Relaxed structures: P-4m2 AlInP2(001) [zincblende (100)] on Pnma BiCuS2(001)

6 cells of AlInP2(001) on 4 of BiCuS2(001), with [100] along [010]; the film is strained by +3.0% and −2.7% in the plane and −0.1% along its normal. The learned potential PET-MAD placed the film on the substrate, for up to three pairs of terminations. DFT then relaxed up to 6 Å on each side of the interface, with the rest of the substrate held and the rest of the film rigid, and the same atoms of each slab alone.

The interface (24 Al, 32 Bi, 32 Cu, 24 In, 48 P and 64 S atoms), relaxed in r2SCAN+rVV10:
224
Lattice="-7.7835 0 0 -3.8918 -12.3573 0 0 0 64" pbc="T T F"
S -8.757 -7.023 7.188
S -4.865 -7.023 7.188
S -4.865 -0.845 7.188
S -0.973 -0.845 7.188
Cu -8.754 -11.099 7.883
Cu -4.863 -11.099 7.883
Cu -8.754 -4.92 7.883
Cu -4.863 -4.92 7.883
S -10.7 -10.114 8.363
S -6.808 -10.114 8.363
S -6.808 -3.935 8.363
S -2.916 -3.935 8.363
Bi -6.811 -7.592 8.886
Bi -2.92 -7.592 8.886
Bi -6.811 -1.414 8.886
Bi -2.92 -1.414 8.886
Bi -8.76 -10.888 10.864
Bi -4.868 -10.888 10.864
Bi -8.76 -4.71 10.864
Bi -4.868 -4.71 10.864
S -8.757 -8.375 11.341
S -4.865 -8.375 11.341
S -4.865 -2.196 11.341
S -0.973 -2.196 11.341
Cu -6.811 -7.7 12.402
Cu -2.919 -7.7 12.402
Cu -6.811 -1.521 12.402
Cu -2.919 -1.521 12.402
S -10.702 -11.603 12.516
S -6.811 -11.603 12.516
S -6.811 -5.424 12.516
S -2.919 -5.424 12.516
S -6.811 -8.514 14.533
S -2.919 -8.514 14.533
S -6.811 -2.335 14.533
S -2.919 -2.335 14.533
Cu -10.702 -10.789 14.648
Cu -6.811 -10.789 14.648
Cu -6.811 -4.611 14.648
Cu -2.919 -4.611 14.648
S -8.756 -11.503 15.699
S -4.865 -11.503 15.699
S -8.756 -5.324 15.699
S -4.865 -5.324 15.699
Bi -8.756 -7.837 16.231
Bi -4.865 -7.837 16.231
Bi -4.865 -1.659 16.231
Bi -0.973 -1.659 16.231
Bi -10.702 -10.699 18.011
Bi -6.811 -10.699 18.011
Bi -6.811 -4.52 18.011
Bi -2.919 -4.52 18.011
S -6.811 -7.033 18.543
S -2.919 -7.033 18.543
S -6.811 -0.854 18.543
S -2.919 -0.854 18.543
Cu -8.756 -7.747 19.594
Cu -4.865 -7.747 19.594
Cu -4.865 -1.568 19.594
Cu -0.973 -1.568 19.594
S -8.756 -10.022 19.708
S -4.865 -10.022 19.708
S -8.756 -3.844 19.708
S -4.865 -3.844 19.708
S -8.756 -6.933 21.725
S -4.865 -6.933 21.725
S -4.865 -0.754 21.725
S -0.973 -0.754 21.725
Cu -8.756 -10.836 21.84
Cu -4.865 -10.836 21.84
Cu -8.756 -4.657 21.84
Cu -4.865 -4.657 21.84
S -10.702 -10.122 22.891
S -6.811 -10.122 22.891
S -6.811 -3.944 22.891
S -2.919 -3.944 22.891
Bi -6.811 -7.609 23.423
Bi -2.919 -7.609 23.423
Bi -6.811 -1.431 23.423
Bi -2.919 -1.431 23.423
Bi -8.756 -10.927 25.203
Bi -4.865 -10.927 25.203
Bi -8.756 -4.748 25.203
Bi -4.865 -4.748 25.203
S -8.756 -8.414 25.735
S -4.865 -8.414 25.735
S -4.865 -2.235 25.735
S -0.973 -2.235 25.735
Cu -6.811 -7.7 26.786
Cu -2.919 -7.7 26.786
Cu -6.811 -1.521 26.786
Cu -2.919 -1.521 26.786
S -10.702 -11.603 26.901
S -6.811 -11.603 26.901
S -6.811 -5.424 26.901
S -2.919 -5.424 26.901
S -6.811 -8.514 28.917
S -2.919 -8.514 28.917
S -6.811 -2.335 28.917
S -2.919 -2.335 28.917
Cu -10.702 -10.789 29.032
Cu -6.811 -10.789 29.032
Cu -6.811 -4.611 29.032
Cu -2.919 -4.611 29.032
S -8.741 -5.321 30.002
S -4.88 -5.345 30.033
S -8.759 -11.532 30.135
S -4.855 -11.515 30.132
Bi -8.748 -7.83 30.571
Bi -0.973 -1.69 30.574
Bi -4.854 -7.846 30.7
Bi -4.856 -1.68 30.663
Bi -2.902 -4.463 32.176
Bi -10.744 -10.783 32.442
Bi -6.794 -10.701 32.417
Bi -6.778 -4.621 32.394
S -6.819 -7.09 32.839
S -2.995 -6.945 32.772
S -6.847 -0.909 33.204
S -3.068 -0.796 33.234
Cu -8.867 -7.822 33.485
Cu -1.115 -1.803 33.589
S -4.828 -9.753 33.987
S -8.811 -4.02 34.034
S -4.768 -3.979 33.985
S -8.767 -9.948 34.117
Cu -2.928 -0.963 35.484
Cu -3.054 -9.255 35.6
In -3.091 -5.004 35.757
In -6.752 -1.026 35.877
In -6.704 -9.219 36.011
P -6.792 -6.858 36.596
P -2.925 -7.302 36.672
P -6.777 -3.317 36.705
P -6.787 -11.528 36.828
P -10.691 -11.115 36.826
P -2.905 -2.769 36.821
Al -8.699 -7.129 38.01
Al -4.907 -7.13 38.04
Al -8.687 -3.026 38.097
Al -4.896 -2.994 38.123
Al -8.735 -11.277 38.172
Al -4.85 -11.316 38.186
P -8.736 -9.173 39.33
P -4.867 -9.193 39.334
P -8.755 -5.101 39.324
P -4.84 -5.087 39.335
P -4.872 -0.965 39.405
P -0.939 -1.004 39.404
In -2.908 -9.203 40.935
In -6.802 -5.092 40.93
In -2.903 -5.092 40.945
In -6.802 -9.203 40.952
In -6.798 -0.971 40.996
In -2.905 -0.975 40.966
P -10.69 -11.268 42.449
P -6.798 -11.268 42.449
P -6.798 -7.149 42.449
P -2.906 -7.149 42.449
P -6.798 -3.03 42.449
P -2.906 -3.03 42.449
Al -8.744 -11.267 43.79
Al -4.852 -11.267 43.79
Al -8.744 -7.148 43.79
Al -4.852 -7.148 43.79
Al -4.852 -3.029 43.79
Al -0.96 -3.029 43.79
P -8.746 -9.208 45.035
P -4.854 -9.208 45.035
P -8.746 -5.089 45.035
P -4.854 -5.089 45.035
P -4.854 -0.97 45.035
P -0.963 -0.97 45.035
In -6.8 -9.207 46.635
In -2.909 -9.207 46.635
In -6.8 -5.088 46.635
In -2.909 -5.088 46.635
In -6.8 -0.969 46.635
In -2.909 -0.969 46.635
P -10.69 -11.268 48.129
P -6.798 -11.268 48.129
P -6.798 -7.149 48.129
P -2.906 -7.149 48.129
P -6.798 -3.03 48.129
P -2.906 -3.03 48.129
Al -8.744 -11.267 49.469
Al -4.852 -11.267 49.469
Al -8.744 -7.148 49.469
Al -4.852 -7.148 49.469
Al -4.852 -3.029 49.469
Al -0.96 -3.029 49.469
P -8.746 -9.208 50.715
P -4.854 -9.208 50.715
P -8.746 -5.089 50.715
P -4.854 -5.089 50.715
P -4.854 -0.97 50.715
P -0.963 -0.97 50.715
In -6.8 -9.207 52.314
In -2.909 -9.207 52.314
In -6.8 -5.088 52.314
In -2.909 -5.088 52.314
In -6.8 -0.969 52.314
In -2.909 -0.969 52.314
P -6.796 -11.287 53.798
P -10.687 -11.247 53.799
P -2.904 -7.168 53.798
P -6.795 -7.128 53.799
P -6.796 -3.049 53.798
P -2.903 -3.009 53.799
Al -8.741 -11.262 55.162
Al -4.851 -11.259 55.161
Al -8.742 -7.14 55.161
Al -4.849 -7.143 55.162
Al -4.851 -3.021 55.161
Al -0.957 -3.024 55.162
P -8.356 -9.2 56.477
P -5.235 -9.2 56.47
P -9.127 -5.081 56.47
P -4.464 -5.081 56.477
P -5.235 -0.962 56.47
P -0.572 -0.962 56.477
In -2.903 -9.216 56.834
In -6.795 -5.097 56.834
In -2.903 -0.978 56.834

The strained slab of P-4m2 AlInP2(001) [zincblende (100)] alone (24 Al, 24 In and 48 P atoms), relaxed in r2SCAN+rVV10:
96
Lattice="-7.7835 0 0 -3.8918 -12.3573 0 0 0 33.6" pbc="T T F"
In -6.8 -9.22 6.545
In -2.908 -5.101 6.545
In -6.8 -0.982 6.546
P -6.8 -11.587 6.843
P -10.692 -10.971 6.844
P -2.908 -7.468 6.843
P -6.8 -6.852 6.843
P -6.8 -3.349 6.844
P -2.908 -2.733 6.843
Al -8.745 -11.279 8.241
Al -4.854 -11.278 8.241
Al -8.745 -7.16 8.241
Al -4.854 -7.159 8.24
Al -4.853 -3.04 8.241
Al -0.962 -3.041 8.241
P -8.733 -9.22 9.512
P -4.866 -9.219 9.511
P -8.758 -5.1 9.512
P -4.841 -5.1 9.512
P -4.867 -0.981 9.512
P -0.949 -0.981 9.511
In -6.8 -9.219 11.12
In -2.908 -9.218 11.103
In -6.8 -5.099 11.103
In -2.908 -5.099 11.121
In -6.8 -0.981 11.12
In -2.908 -0.98 11.103
P -10.691 -11.278 12.605
P -6.8 -11.278 12.605
P -6.8 -7.159 12.605
P -2.908 -7.159 12.605
P -6.8 -3.04 12.605
P -2.908 -3.04 12.605
Al -8.745 -11.277 13.946
Al -4.854 -11.277 13.946
Al -8.745 -7.157 13.946
Al -4.854 -7.157 13.946
Al -4.854 -3.038 13.946
Al -0.962 -3.038 13.946
P -8.748 -9.218 15.191
P -4.856 -9.218 15.191
P -8.748 -5.099 15.191
P -4.856 -5.099 15.191
P -4.856 -0.98 15.191
P -0.964 -0.98 15.191
In -6.802 -9.217 16.791
In -2.91 -9.217 16.791
In -6.802 -5.098 16.791
In -2.91 -5.098 16.791
In -6.802 -0.979 16.791
In -2.91 -0.979 16.791
P -10.691 -11.278 18.284
P -6.8 -11.278 18.284
P -6.8 -7.159 18.284
P -2.908 -7.159 18.284
P -6.8 -3.04 18.284
P -2.908 -3.04 18.284
Al -8.745 -11.277 19.625
Al -4.854 -11.277 19.625
Al -8.745 -7.157 19.625
Al -4.854 -7.157 19.625
Al -4.854 -3.038 19.625
Al -0.962 -3.038 19.625
P -8.748 -9.218 20.87
P -4.856 -9.218 20.87
P -8.748 -5.099 20.87
P -4.856 -5.099 20.87
P -4.856 -0.98 20.87
P -0.964 -0.98 20.87
In -6.802 -9.217 22.47
In -2.91 -9.217 22.47
In -6.802 -5.098 22.47
In -2.91 -5.098 22.47
In -6.802 -0.979 22.47
In -2.91 -0.979 22.47
P -10.689 -11.257 23.955
P -6.798 -11.297 23.954
P -2.906 -7.178 23.954
P -6.797 -7.138 23.955
P -6.798 -3.059 23.954
P -2.905 -3.019 23.955
Al -8.742 -11.272 25.317
Al -4.852 -11.269 25.317
Al -4.851 -7.153 25.317
Al -8.744 -7.15 25.317
Al -4.852 -3.031 25.317
Al -0.959 -3.034 25.317
P -8.358 -9.21 26.633
P -5.237 -9.21 26.626
P -9.129 -5.091 26.626
P -4.466 -5.09 26.633
P -5.237 -0.972 26.626
P -0.574 -0.971 26.633
In -10.688 -9.226 26.989
In -6.796 -5.107 26.989
In -2.905 -0.988 26.989
